Relaxed crystal structures

Ba2Al2WO8 (P4bm), relaxed in r2SCAN:
{"group": "P4bm", "cell": {"a": 8.663, "c": 5.374}, "sites": [["Ba", "4c", 0.1609, 0.6609, 0], ["W", "2a", 0, 0, 0.4532], ["Al", "4c", 0.3701, 0.8701, 0.4957], ["O", "2a", 0, 0, 0.7757], ["O", "2b", 0.5, 0, 0.3643], ["O", "4c", 0.3656, 0.8656, 0.8131], ["O", "8d", 0.0893, 0.1888, 0.3538]]}

Ba2ZrSi2O8 (P4bm), relaxed in PBEsol:
{"group": "P4bm", "cell": {"a": 8.758, "c": 5.113}, "sites": [["Ba", "4c", 0.1741, 0.6741, 0], ["Zr", "2a", 0, 0, 0.4591], ["Si", "4c", 0.375, 0.875, 0.4787], ["O", "2a", 0, 0, 0.8226], ["O", "2b", 0.5, 0, 0.3577], ["O", "4c", 0.3752, 0.8752, 0.7912], ["O", "8d", 0.0752, 0.2146, 0.3414]]}

Ba2ZrGe2O8 (P4bm), relaxed in r2SCAN:
{"group": "P4bm", "cell": {"a": 8.997, "c": 5.305}, "sites": [["Ba", "4c", 0.1737, 0.6737, 0], ["Zr", "2a", 0, 0, 0.4483], ["Ge", "4c", 0.3722, 0.8722, 0.4758], ["O", "2a", 0, 0, 0.7981], ["O", "2b", 0.5, 0, 0.3357], ["O", "4c", 0.3751, 0.8751, 0.7981], ["O", "8d", 0.0782, 0.2068, 0.3267]]}

Ba2SnSi2O8 (P4bm), relaxed in r2SCAN:
{"group": "P4bm", "cell": {"a": 8.571, "c": 5.314}, "sites": [["Ba", "4c", 0.1757, 0.6757, 0], ["Sn", "2a", 0, 0, 0.485], ["Si", "4c", 0.3733, 0.8733, 0.4852], ["O", "2a", 0, 0, 0.846], ["O", "2b", 0.5, 0, 0.367], ["O", "4c", 0.3749, 0.8749, 0.7838], ["O", "8d", 0.078, 0.2095, 0.3517]]}

Ba2Si2TeO8 (P4bm), relaxed in r2SCAN:
{"group": "P4bm", "cell": {"a": 8.86, "c": 5.354}, "sites": [["Ba", "4c", 0.1754, 0.6754, 0], ["Te", "2a", 0, 0, 0.3722], ["Si", "4c", 0.3757, 0.8757, 0.4765], ["O", "2a", 0, 0, 0.0281], ["O", "2b", 0.5, 0, 0.3739], ["O", "4c", 0.3694, 0.8694, 0.7731], ["O", "8d", 0.0744, 0.2231, 0.3296]]}

Ba2ZrSi2O8 (P-3), relaxed in r2SCAN:
{"group": "P-3", "cell": {"a": 5.373, "c": 8.706}, "sites": [["Zr", "1a", 0, 0, 0], ["Ba", "2d", "1/3", "2/3", 0.6766], ["Si", "2d", "1/3", "2/3", 0.1975], ["O", "2d", "1/3", "2/3", 0.3845], ["O", "6g", 0.2627, 0.3493, 0.1411]]}

Ba2ZrSi2O8 (Immm), relaxed in r2SCAN:
{"group": "Immm", "cell": {"a": 5.631, "b": 17.462, "c": 8.053}, "sites": [["Ba", "4g", 0, 0.1695, 0], ["Ba", "4h", 0, 0.1753, 0.5], ["Zr", "4i", 0, 0, 0.2507], ["Si", "8l", 0, 0.3647, 0.2911], ["O", "2a", 0, 0, 0], ["O", "2c", 0.5, 0.5, 0], ["O", "4h", 0, 0.3473, 0.5], ["O", "8l", 0, 0.2816, 0.2075], ["O", "16o", 0.2538, 0.0909, 0.2493]]}
